Relaxed structures: amorphous SiO2/HfO2 with an oxide layer of 50% La and 50% Tc

Each slab has the added oxide between SiO2 below and HfO2 above. Learned potentials melted, quenched and relaxed it. DFT then relaxed only its middle, for up to 12 steps.

A slab (Hf24La4O116Si24Tc4), relaxed in r2SCAN:
172
Lattice="10.5 0 0 0 10.5 0 0 0 31" pbc="T T F"
O 3.78 10.468 5.234
O 1.109 0.936 5.313
O 9.047 0.356 5.523
O 6.567 9.819 5.493
O 8.426 7.992 5.651
Si 2.573 0.771 5.993
Si 8.095 9.594 6.025
Si 10.237 1.318 6.148
O 6.473 6.124 6.15
O 10.096 2.97 6.158
Si 5.128 10.182 6.158
O 3.135 2.263 6.332
O 8.878 5.301 6.397
Si 7.968 6.648 6.507
O 5.051 3.951 6.677
O 5.435 1.147 6.84
O 4.681 8.892 7.043
Si 4.541 2.48 7.128
Si 9.962 4.317 7.12
Si 5.628 5.337 7.3
O 0.673 5.413 7.399
O 2.347 10.496 7.429
O 8.275 9.634 7.638
O 10.433 0.871 7.702
O 2.32 7.533 7.818
O 4.578 6.407 7.908
O 7.896 7.128 8.076
Si 3.906 7.888 8.057
Si 0.96 6.769 8.293
O 10.276 7.886 8.281
Si 1.273 0.52 8.533
O 6.603 4.826 8.499
O 9.624 3.639 8.567
Si 8.754 8.41 8.589
O 4.354 2.448 8.735
O 1.386 1.923 9.288
O 4.088 8.501 9.495
Si 0.506 3.265 9.623
O 2.034 4.056 9.725
O 1.264 9.959 9.736
Si 3.525 3.291 9.924
O 1.172 6.486 9.899
O 6.084 10.197 10.05
Si 6.308 4.724 10.113
O 8.5 9.009 10.051
O 8.248 1.259 10.219
O 4.786 4.189 10.374
Si 4.79 9.409 10.605
Si 7.636 10.29 10.576
O 7.449 3.757 10.769
O 6.164 6.163 10.839
O 10.088 3.07 10.95
O 3.568 10.362 11.108
Si 8.519 2.588 11.165
Si 2.001 9.885 11.178
O 3.293 2.415 11.309
O 3.475 6.365 11.323
Si 1.899 6.787 11.342
O 1.9 8.388 11.668
O 5.183 8.393 11.784
Si 4.989 6.714 11.868
O 7.635 10.137 12.172
O 1.238 0.36 12.251
O 1.033 6.165 12.536
O 5.907 1.521 12.571
O 8.355 2.084 12.717
Tc 4.288 2.26 12.857
Si 7.359 0.865 13.231
O 5.269 6.47 13.389
O 4.363 3.772 13.53
O 3.54 1.141 13.874
Tc 0.963 0.557 14.074
Si 0.743 6.652 14.109
O 10.001 7.612 14.347
O 9.842 0.197 14.393
O 1.201 2.15 14.537
La 5.605 8.484 14.451
O 7.106 0.122 14.592
O 2.138 7.176 14.745
O 0.474 5.117 14.772
O 1.868 9.999 15.021
O 6.306 3 15.46
O 9.329 3.042 15.85
O 6.933 7.826 16.043
La 8.912 8.9 16.131
Tc 10.396 4.276 16.267
O 4.431 8.581 16.371
O 5.54 5.376 16.61
Hf 2.539 7.94 16.579
Tc 5.931 3.762 16.934
O 0.47 8.022 17.028
O 1.175 3.613 17.181
O 9.566 5.42 17.166
O 4.545 3 17.593
Hf 5.883 8.121 17.839
O 2.198 9.655 17.837
O 2.821 6.637 17.894
O 7.296 3.659 18.044
O 7.24 9.474 18.058
Si 0.712 9.088 18.246
O 9.881 9.973 18.192
O 6.783 6.687 18.725
La 2.676 3.008 19.444
O 4.034 0.973 19.62
O 7.124 1.326 19.607
O 4.252 8.286 19.624
O 1.383 4.974 19.72
O 1.219 8.385 19.657
Hf 8.301 10.186 19.716
O 1.5 1.021 19.792
O 9.533 1.463 19.843
O 4.071 5.016 19.778
O 9.163 4.861 19.902
Hf 2.681 6.467 19.939
Hf 8.207 3.015 19.975
O 9.097 8.159 19.956
Hf 2.8 10.026 20.103
Hf 8.044 6.505 20.232
O 6.582 3.63 20.93
O 6.685 9.449 20.855
La 5.541 1.291 21.264
Hf 0.258 1.248 21.437
Hf 0.171 4.828 21.392
O 6.449 6.519 21.443
O 1.179 3.069 21.495
Hf 5.1 4.835 21.464
O 1.249 6.646 21.542
Hf 5.26 8.239 21.453
Hf 0.047 8.305 21.479
O 1.335 9.931 21.69
O 9.246 10.119 21.747
O 3.878 6.607 21.842
O 4 9.881 21.843
O 9.14 3.052 21.857
O 4.009 3.151 21.859
O 9.237 6.538 21.956
O 5.107 1.307 23.561
O 10.354 1.307 23.555
O 5.106 4.809 23.562
O 10.357 4.803 23.554
O 5.11 8.304 23.56
O 10.356 8.304 23.555
O 7.827 1.308 23.749
O 7.83 4.811 23.748
O 7.831 8.308 23.749
O 2.582 1.31 23.757
O 2.58 4.811 23.756
O 2.579 8.312 23.757
Hf 3.696 3.062 24.046
Hf 8.944 3.059 24.035
Hf 3.694 6.562 24.048
Hf 8.946 6.559 24.036
Hf 3.695 10.06 24.049
Hf 8.945 10.06 24.037
Hf 1.108 1.309 25.142
Hf 6.361 1.307 25.143
Hf 1.108 4.807 25.142
Hf 6.363 4.809 25.143
Hf 1.106 8.308 25.143
Hf 6.364 8.306 25.143
O 5.068 3.062 25.518
O 10.315 3.059 25.51
O 5.068 6.564 25.517
O 10.314 6.559 25.51
O 5.069 10.058 25.518
O 10.315 10.059 25.51
O 2.256 3.059 25.57
O 7.509 3.059 25.562
O 2.254 6.559 25.571
O 7.511 6.557 25.566
O 2.255 10.06 25.572
O 7.511 10.058 25.565

A slab (Hf24La4O116Si24Tc4), relaxed in r2SCAN:
172
Lattice="10.5 0 0 0 10.5 0 0 0 31" pbc="T T F"
O 0.8 4.905 5.285
O 2.121 7.28 5.269
O 0.813 2.128 5.63
O 10.127 7.461 5.64
O 3.674 9.359 5.574
O 4.831 1.484 5.679
O 3.021 3.514 5.746
Si 0.868 6.426 5.853
O 6.137 9.443 5.91
Si 1.425 3.586 6.034
O 0.05 10.174 6.043
Si 3.241 7.932 6.241
Si 4.831 10.38 6.153
Si 4.372 2.923 6.434
O 5.405 4.219 6.419
O 4.287 6.705 6.425
Si 9.913 8.779 6.594
O 6.742 6.724 6.662
Si 0.687 0.964 6.78
O 8.355 8.876 6.824
Si 6.857 8.357 6.905
Si 5.452 5.758 7.032
O 2.126 0.716 7.523
O 1.055 6.288 7.471
O 1.073 3.748 7.609
O 4.603 10.493 7.745
O 2.691 8.242 7.758
O 10.264 1.556 8.004
O 4.023 2.496 7.977
O 0.096 8.623 8.056
Si 3.498 0.993 8.375
Si 1.317 7.613 8.361
O 6.269 8.581 8.391
O 5.309 5.519 8.639
Si 0.381 2.865 8.763
O 9.363 3.534 8.999
O 8.113 5.915 8.998
Si 6.591 5.717 9.65
Si 8.698 4.653 9.911
O 1.427 7.232 9.905
Si 6.791 8.489 9.9
O 3.228 0.857 9.959
O 8.402 8.586 10.125
O 1.098 3.047 10.184
O 7.128 4.417 10.508
O 6.268 7.063 10.508
O 6.175 9.736 10.759
O 9.809 4.931 11.069
O 9.745 0.123 11.174
O 2.339 9.254 11.228
Si 2.749 0.287 11.415
Si 1.542 7.843 11.415
Si 9.233 9.115 11.411
Si 0.356 3.736 11.527
O 10.469 8.188 11.864
O 1.511 1.052 12.117
O 9.881 2.569 12.123
Si 10.404 1.059 12.346
Si 6.457 9.699 12.338
O 2.33 6.9 12.407
O 3.968 0.456 12.473
O 1.45 4.16 12.572
O 8.043 9.251 12.611
O 5.588 8.499 12.937
O 6.343 0.588 13.206
O 4.705 2.949 13.21
La 3.382 4.981 13.239
Si 4.839 1.404 13.466
O 9.934 0.527 13.79
Si 5.153 7.946 14.375
O 4.807 6.422 14.456
O 3.614 8.751 14.532
O 7.667 2.702 14.711
La 8.223 10.378 14.966
O 4.589 1.027 15.059
O 1.963 6.542 15.332
O 9.551 4.598 15.421
O 6.121 8.617 15.501
O 0.944 9.133 15.465
O 9.183 7.592 15.597
Tc 2.321 8.166 15.607
Tc 8.052 3.945 15.791
O 6.821 5.162 15.841
O 1.447 3.101 16.108
O 9.545 1.591 16.404
Si 5.148 1.491 16.517
O 5.094 3.103 16.638
O 6.654 0.812 16.734
Tc 0.555 2.088 17.101
O 3.049 8.397 17.145
Tc 9.308 7.734 17.275
O 8.73 9.388 17.443
O 7.914 3.503 17.521
O 1.449 0.724 17.583
La 5.4 9.055 17.647
O 4.329 0.782 17.737
O 0.424 7.225 17.676
Hf 5.873 4.481 17.804
O 8.088 6.628 17.869
O 4.736 6.047 17.99
O 0.081 2.78 18.645
La 7.926 1.349 18.951
O 5.819 2.834 19.254
O 2.745 2.501 19.649
O 6.224 7.828 19.6
O 9.576 7.943 19.628
O 6.093 10.481 19.58
O 9.884 0.248 19.691
O 6.433 5.231 19.713
O 2.739 7.738 19.697
O 2.617 5.278 19.766
O 9.724 5.389 19.787
O 2.765 10.461 19.806
Hf 4.408 1.312 19.884
Hf 1.146 1.195 20.017
Hf 4.367 6.525 19.966
Hf 0.959 6.642 20.012
Hf 7.985 6.642 20.118
O 8.092 2.884 20.81
Hf 6.255 3.829 21.179
Hf 2.718 3.883 21.183
Hf 6.241 9.239 21.245
Hf 9.641 9.338 21.203
O 0.827 2.792 21.268
Hf 9.706 4.035 21.263
Hf 2.766 9.095 21.271
O 4.529 2.735 21.432
O 0.909 8.068 21.409
O 4.519 8.016 21.452
O 7.946 8.029 21.546
O 4.513 5.253 21.585
O 7.951 0.032 21.65
O 1 0.072 21.708
O 4.516 0.068 21.662
O 0.971 5.344 21.687
O 7.97 5.299 21.729
O 2.729 4.16 23.333
O 6.226 4.162 23.335
O 9.727 4.156 23.337
O 2.728 9.408 23.349
O 6.226 9.409 23.349
O 9.727 9.405 23.348
O 2.728 1.434 23.537
O 6.231 1.434 23.539
O 9.729 1.429 23.542
O 2.728 6.686 23.534
O 6.233 6.686 23.539
O 9.73 6.684 23.535
Hf 0.98 0.32 23.833
Hf 4.479 0.321 23.833
Hf 7.977 0.319 23.835
Hf 0.978 5.571 23.819
Hf 4.479 5.574 23.819
Hf 7.981 5.572 23.823
Hf 2.73 2.91 24.919
Hf 6.229 2.91 24.92
Hf 9.729 2.905 24.921
Hf 2.729 8.153 24.928
Hf 6.231 8.155 24.93
Hf 9.73 8.152 24.928
O 4.479 1.763 25.349
O 0.982 4.2 25.29
O 4.475 4.202 25.29
O 7.975 4.199 25.292
O 4.479 7.007 25.349
O 0.979 9.447 25.305
O 4.478 9.447 25.305
O 7.974 9.446 25.306
O 0.979 1.762 25.351
O 7.979 1.76 25.355
O 0.978 7.006 25.35
O 7.984 7.006 25.353

A slab (Hf24La4O116Si24Tc4), relaxed in r2SCAN:
172
Lattice="10.5 0 0 0 10.5 0 0 0 31" pbc="T T F"
O 8.537 1.519 5.304
O 7.627 9.33 5.34
O 7.318 6.586 5.406
O 9.685 7.836 5.536
O 0.241 3.421 5.646
O 8.149 4.062 5.579
O 1.026 5.926 5.81
Si 7.677 0.293 6.034
Si 9.214 2.897 5.963
O 5.529 4.662 5.951
Si 8.112 7.9 5.97
Si 7.079 5.138 6.14
O 2.837 4.144 6.198
Si 1.261 4.443 6.448
Si 0.442 7.311 6.388
O 6.146 0.677 6.468
O 1.574 8.473 6.654
Si 4.309 4.074 6.876
O 4.557 2.524 7.189
O 8.451 0.153 7.452
O 9.367 2.627 7.561
O 7.882 7.853 7.591
O 7.405 5.312 7.732
Si 5.653 1.527 7.787
O 10.353 6.924 7.839
O 3.285 7.091 7.952
Si 2.449 8.462 8.038
O 0.984 4.418 8.067
Si 8.473 1.536 8.321
O 4.376 4.827 8.311
O 7.002 2.208 8.39
O 3.362 9.729 8.386
Si 7.291 6.694 8.58
O 5.745 7.101 8.728
Si 4.351 6.326 8.887
O 5.153 0.762 9.108
Si 0.09 7.577 9.325
O 1.49 8.379 9.324
Si 0.552 4.675 9.625
Si 3.805 0.091 9.658
O 9.02 0.947 9.728
O 9.586 8.727 9.852
O 7.903 6.427 10.046
O 0.24 6.215 10.139
O 9.895 3.754 10.181
O 2.856 1.27 10.262
O 4.028 6.007 10.448
O 1.892 4.422 10.555
Si 9.034 10.066 10.57
O 4.076 9.516 10.828
O 7.517 9.641 11.022
Si 3.189 4.93 11.345
Si 7.721 6.017 11.617
O 3.808 3.384 11.733
Si 2.836 1.95 11.76
O 9.841 10.448 11.946
O 6.691 4.801 12.005
O 1.46 2.253 12.423
La 9.989 3.465 12.438
O 7.09 7.388 12.37
Si 4.135 9.727 12.429
O 9.011 5.692 12.505
Si 7.078 9 12.45
O 3.764 0.846 12.658
O 7.964 1.656 12.662
O 2.964 5.796 12.692
La 5.973 2.794 12.948
O 5.669 9.638 12.897
O 3.329 8.504 13.114
Si 8.892 0.434 13.201
O 8.085 9.569 13.604
Si 3.579 6.966 13.679
O 5.027 6.624 14.165
O 1.078 4.524 14.341
O 9.704 1.08 14.439
La 7.208 5.771 14.573
O 8.951 3.646 14.685
O 2.443 6.916 14.944
O 6.053 3.65 14.98
Si 9.229 2.286 15.485
Tc 1.245 5.696 15.545
O 10.231 6.417 15.829
O 4.876 9.751 15.813
O 1.536 10.455 15.823
O 3.082 2.219 15.852
O 0.205 2.439 16.335
Tc 1.721 1.458 16.531
O 8.065 1.833 16.467
O 6.94 6.798 16.523
O 1.81 4.973 16.962
La 6.154 2.786 17.152
Tc 5.258 9.663 17.439
O 6.926 9.557 17.497
O 4.698 0.804 17.972
O 4.465 8.202 18.026
O 5.055 4.728 18.12
O 2.016 1.21 18.192
O 7.952 4.518 18.21
Hf 6.617 6.009 18.19
O 9.787 0.803 18.575
O 7.903 2.361 19.588
O 7.976 6.641 19.669
O 0.357 9.293 19.727
O 5.364 2.722 19.784
O 2.853 2.991 19.812
O 2.894 6.344 19.822
O 10.477 6.313 19.826
O 5.495 9.744 19.845
Hf 9.194 4.709 19.85
O 5.443 6.499 19.905
O 2.989 9.833 19.923
Tc 9.139 1.194 20.048
O 10.311 2.967 19.951
Hf 4.052 4.646 19.976
O 8.314 9.982 20.029
Hf 3.887 1.174 20.068
Hf 4.007 8.095 20.188
Hf 9.375 8.108 20.236
O 7.734 4.565 21.235
Hf 1.373 3.002 21.321
Hf 1.443 9.76 21.284
Hf 6.548 2.824 21.363
Hf 1.401 6.302 21.354
Hf 6.701 6.433 21.442
Hf 6.681 9.882 21.409
O 10.283 0.975 21.523
O 2.325 1.171 21.479
O 2.509 4.627 21.621
O 2.516 8.053 21.643
O 7.718 1.169 21.676
O 5.22 4.593 21.734
O 7.8 8.141 21.667
O 5.114 1.105 21.777
O 10.453 4.66 21.815
O 10.467 8.041 21.891
O 5.24 8.091 21.851
O 1.057 2.843 23.484
O 6.304 2.848 23.463
O 1.055 6.348 23.487
O 6.302 6.352 23.466
O 1.056 9.85 23.485
O 6.302 9.859 23.462
O 9.029 2.845 23.671
O 3.775 2.85 23.667
O 9.03 6.349 23.674
O 3.773 6.352 23.663
O 9.029 9.848 23.669
O 3.773 9.851 23.665
Hf 4.892 1.101 23.946
Hf 4.891 4.601 23.947
Hf 4.89 8.103 23.944
Hf 10.147 1.097 23.966
Hf 10.144 4.596 23.968
Hf 10.145 8.099 23.968
Hf 2.311 2.847 25.066
Hf 7.552 2.846 25.052
Hf 2.311 6.349 25.066
Hf 7.552 6.349 25.053
Hf 2.311 9.849 25.067
Hf 7.553 9.85 25.05
O 1.016 1.101 25.443
O 6.26 1.105 25.422
O 1.014 4.598 25.443
O 6.259 4.603 25.42
O 1.016 8.1 25.443
O 6.26 8.108 25.416
O 3.46 1.098 25.483
O 8.702 1.096 25.485
O 3.458 4.601 25.481
O 8.698 4.596 25.484
O 3.46 8.099 25.482
O 8.7 8.1 25.486

A slab (Hf24La4O116Si24Tc4), relaxed in r2SCAN:
172
Lattice="10.5 0 0 0 10.5 0 0 0 31" pbc="T T F"
O 0.289 7.352 5.363
O 8.168 8.371 5.361
O 7.539 0.433 5.521
O 5.524 9.154 5.493
O 8.546 5.795 5.571
O 2.95 8.216 5.568
O 7.878 3.098 5.897
Si 9.219 7.242 5.896
Si 7.068 9.426 5.963
O 3.415 0.221 6.223
Si 4.06 9.236 6.222
O 9.895 1.526 6.29
O 10.325 4.081 6.268
Si 1.636 7.568 6.289
Si 8.265 1.59 6.398
O 1.94 2.366 6.416
Si 8.732 4.411 6.389
Si 0.412 2.685 6.833
O 2.099 6.208 7.062
Si 2.875 1.327 7.267
O 9.375 7.399 7.513
O 1.203 8.597 7.479
O 7.112 9.356 7.595
O 4.313 8.902 7.773
O 4.19 2.051 7.913
O 8.316 4.594 7.933
O 7.849 1.303 7.977
O 9.588 9.929 8.227
Si 10.303 8.498 8.276
O 1.874 0.763 8.457
O 0.317 2.795 8.462
O 5.764 4.244 8.462
O 3.12 4.274 8.487
Si 2.657 5.803 8.537
Si 8.041 10.284 8.562
Si 4.426 3.384 8.816
O 3.954 6.67 8.992
Si 7.236 4.455 9.105
Si 4.342 8.234 9.223
Si 1.045 1.772 9.502
O 1.473 5.846 9.663
O 0.013 8.043 9.803
O 5.795 8.303 9.91
O 7.254 5.804 10.015
O 5.635 0.466 10.069
O 7.577 3.211 10.11
O 7.88 9.892 10.106
O 3.366 9.047 10.251
O 10.492 0.918 10.426
O 4.531 2.889 10.385
O 1.942 2.595 10.526
Si 0.46 6.705 10.571
Si 6.394 9.613 10.666
Si 5.066 1.521 11.134
O 9.628 5.943 11.082
Si 8.022 5.924 11.442
Si 7.484 3.076 11.726
Si 3.141 9.721 11.712
Si 0.248 0.382 11.943
O 3.888 0.691 11.928
O 1.227 7.203 11.908
O 1.6 10.005 11.918
O 6.183 2.18 12.127
O 6.188 9.546 12.222
O 7.522 4.604 12.295
O 8.771 2.381 12.388
La 2.537 3.649 12.394
O 7.758 7.161 12.413
O 9.633 9.978 12.62
O 0.346 4.195 12.799
O 3.353 5.855 12.838
O 3.426 8.499 12.809
O 0.64 1.639 12.97
Si 2.441 7.139 13.037
Si 10.086 2.869 13.191
La 9.706 7.992 13.557
La 5.877 8.054 13.823
O 3.962 3.053 14.437
O 1.566 7.259 14.393
O 9.686 2.955 14.797
O 1.761 4.692 15.07
O 8.044 8.28 15.194
O 5.314 9.672 15.151
O 10.041 6.648 15.772
Tc 1.112 5.878 16.083
O 8.191 0.951 16.22
Tc 3.944 2.908 16.157
Tc 9.052 2.383 16.398
O 5.27 1.987 16.632
O 2.555 2.11 16.643
O 2.308 6.779 16.916
O 8.049 3.6 17.009
O 4.038 4.477 16.998
O 4.979 7.419 16.968
Hf 8.699 7.96 17.033
Hf 5.542 9.298 17.002
O 0.583 4.863 17.431
O 10.334 2.135 17.461
O 7.792 6.347 17.636
O 10.324 8.734 17.929
O 7.371 9.249 17.89
Hf 4.012 6.242 18.203
O 4.412 10.141 18.296
O 6.114 3.693 18.717
Hf 7.678 5.289 19.233
O 9.231 0.464 19.444
O 3.256 7.682 19.372
O 6.179 1.102 19.527
O 2.312 5.402 19.45
O 5.61 6.002 19.463
O 9.612 6.154 19.5
O 8.973 3.781 19.595
Hf 0.476 4.574 19.573
Hf 0.206 9.592 19.646
O 2.072 10.476 19.719
Tc 5.622 2.662 19.994
Hf 7.503 9.921 19.954
Hf 3.927 9.494 20.102
O 3.912 2.692 20.247
O 5.915 8.714 20.331
O 0.98 2.872 20.506
O 8.899 8.626 20.451
O 0.831 8.043 20.917
La 9.178 2.042 21.138
Hf 2.427 6.711 21.133
Hf 2.161 1.381 21.206
O 6.587 3.15 21.297
O 7.576 6.089 21.285
Hf 5.538 6.94 21.294
Hf 9.574 6.998 21.289
O 3.88 0.343 21.627
O 0.576 5.497 21.585
O 7.6 0.289 21.705
O 0.496 0.385 21.695
O 4.067 5.551 21.706
O 3.861 8.092 21.689
O 2.269 6.745 23.349
O 2.276 1.497 23.355
O 5.773 1.494 23.354
O 9.276 1.491 23.354
O 5.776 6.742 23.351
O 9.278 6.742 23.352
O 2.274 4.218 23.545
O 5.776 4.217 23.545
O 9.275 4.214 23.541
O 2.276 9.47 23.546
O 5.775 9.467 23.543
O 9.276 9.466 23.543
Hf 0.526 0.087 23.837
Hf 4.026 0.087 23.838
Hf 7.526 0.084 23.836
Hf 0.524 5.336 23.834
Hf 4.025 5.334 23.833
Hf 7.527 5.333 23.834
Hf 5.775 2.749 24.937
Hf 9.275 2.75 24.936
Hf 2.275 2.751 24.938
Hf 2.274 7.999 24.934
Hf 5.775 7.999 24.933
Hf 9.275 7.998 24.934
O 0.525 1.459 25.309
O 4.026 1.46 25.31
O 7.525 1.458 25.305
O 0.525 6.708 25.307
O 4.021 6.709 25.301
O 7.527 6.708 25.304
O 0.523 3.901 25.363
O 4.024 3.901 25.363
O 7.527 3.9 25.364
O 0.524 9.15 25.363
O 4.026 9.149 25.363
O 7.524 9.149 25.363

A slab (Hf24La4O116Si24Tc4), relaxed in r2SCAN:
172
Lattice="10.5 0 0 0 10.5 0 0 0 31" pbc="T T F"
O 8.62 4.161 5.202
O 5.714 4.137 5.394
O 0.747 5.16 5.359
O 2.702 7.331 5.487
O 5.277 7.773 5.673
O 3.892 2.138 5.822
O 7.341 6.293 5.811
Si 7.195 4.681 5.872
Si 10.064 4.243 6.021
O 3.81 9.864 5.999
O 3.202 4.806 6.11
Si 2.022 5.938 6.076
Si 4.367 3.67 6.244
Si 3.845 8.242 6.241
O 0.061 2.708 6.37
Si 6.628 7.547 6.527
O 7.486 8.92 6.459
O 9.301 0.423 6.64
Si 3.911 0.792 6.779
Si 8.727 9.537 7.291
O 7.202 4.192 7.41
O 9.757 8.275 7.373
Si 9.943 1.676 7.495
O 9.688 4.899 7.473
O 1.394 6.51 7.459
O 2.667 0.768 7.79
O 5.21 1.019 7.775
O 4.679 3.568 7.834
O 3.847 7.892 7.845
O 6.277 7.185 8.094
Si 0.535 7.675 8.179
Si 8.517 4.153 8.329
O 8.979 2.593 8.446
O 1.433 8.998 8.423
O 0.371 0.977 8.626
O 8.257 10.079 8.741
Si 1.675 0.043 8.827
Si 5.148 2.332 8.762
Si 4.896 7.31 8.952
O 6.571 2.712 9.471
O 10.427 7.084 9.531
O 8.328 5.075 9.634
O 4.31 5.899 9.557
O 4.148 2.055 9.997
O 4.985 8.281 10.234
Si 8.447 10.153 10.392
O 1.964 10.397 10.411
O 1.842 5.653 10.62
O 9.972 9.871 10.847
O 7.981 1.089 10.913
Si 3.428 5.541 10.886
Si 0.581 6.622 10.918
Si 7.24 2.488 10.954
Si 8.524 5.056 11.246
O 7.513 9.233 11.367
Si 4.366 2.617 11.508
O 8.418 3.452 11.51
O 3.757 4.108 11.529
Si 0.96 9.633 11.462
O 9.945 5.752 11.679
O 1.075 7.995 11.658
Si 4.547 8.059 11.787
O 5.941 2.654 11.915
O 3.759 6.678 11.993
O 7.357 5.746 12.091
O 3.659 9.333 12.217
O 3.656 1.582 12.508
O 5.831 7.977 12.767
Si 6.797 9.305 12.836
O 1.265 10.322 12.888
O 5.726 0.034 13.12
Si 4.088 0.137 13.093
Hf 6.928 5.624 14.035
O 7.769 9.207 14.094
O 4.771 5.25 14.399
O 3.321 0.038 14.537
O 0.243 4.125 14.563
O 7.413 3.953 14.7
O 8.593 6.584 14.819
O 0.693 8.648 14.792
Tc 1.341 10.219 14.814
O 0.09 0.866 14.916
La 0.361 6.1 15.375
O 6.109 7.039 15.361
O 3.673 7.851 15.383
La 9.264 2.964 15.547
Tc 4.215 6.266 15.728
O 7.481 1.191 15.833
Hf 7.703 8.103 15.764
O 2.676 5.503 16.155
O 1.895 10.318 16.456
O 6.488 9.512 16.763
O 8.963 9.365 16.862
O 9.681 4.687 17.153
Tc 7.641 0.407 17.338
O 4.866 6.123 17.326
La 4.233 10.07 17.347
O 0.627 7.391 17.42
O 9.128 1.371 17.782
O 7.536 7.081 17.858
O 6.408 1.066 18.313
Hf 9.934 8.544 18.449
O 3.054 8.652 18.518
La 2.558 6.275 18.768
O 5.537 8.424 18.805
Hf 9.333 4.99 19.02
O 0.496 10.062 19.233
Tc 6.365 7.004 19.261
O 8.339 9.934 19.397
O 3.849 0.487 19.48
O 9.573 6.956 19.586
O 3.095 4.181 19.704
O 7.4 5.203 19.651
O 4.939 6.072 19.824
Hf 9.701 1.198 19.891
O 0.682 5.075 19.875
O 8.906 3.116 20.01
Hf 2.268 9.676 20.095
O 0.937 1.952 20.254
O 1.705 7.788 20.54
O 7.057 7.633 20.701
O 5.842 2.868 21.076
Hf 1.581 3.631 21.06
Hf 4.491 1.141 21.263
Hf 4.39 4.416 21.313
Hf 7.57 4.032 21.395
Hf 0.157 6.844 21.4
Hf 7.92 9.486 21.41
O 9.237 0.503 21.69
O 3.243 2.684 21.662
O 9.487 8.287 21.744
O 2.853 0.011 21.808
O 6.152 0.045 21.791
O 9.414 5.235 21.837
O 2.575 5.34 21.905
O 6.135 5.303 21.937
O 0.834 4.008 23.509
O 4.332 4.014 23.507
O 7.841 4.008 23.509
O 0.837 9.257 23.517
O 4.336 9.262 23.515
O 7.845 9.257 23.518
O 0.833 1.286 23.712
O 4.335 1.288 23.706
O 7.837 1.284 23.711
O 0.836 6.536 23.71
O 4.337 6.54 23.702
O 7.838 6.537 23.707
Hf 2.583 0.174 23.999
Hf 6.085 0.175 23.999
Hf 9.587 0.172 24.003
Hf 2.586 5.426 23.991
Hf 6.086 5.427 23.99
Hf 9.587 5.423 23.995
Hf 0.834 2.763 25.097
Hf 4.334 2.763 25.091
Hf 7.835 2.761 25.095
Hf 0.837 8.009 25.101
Hf 4.338 8.01 25.097
Hf 7.84 8.008 25.1
O 2.585 1.617 25.521
O 6.083 1.617 25.519
O 9.583 1.615 25.525
O 2.583 4.058 25.465
O 6.083 4.057 25.461
O 9.584 4.057 25.471
O 2.59 6.863 25.519
O 6.087 6.864 25.518
O 9.586 6.862 25.523
O 2.585 9.306 25.473
O 6.088 9.306 25.471
O 9.59 9.304 25.48
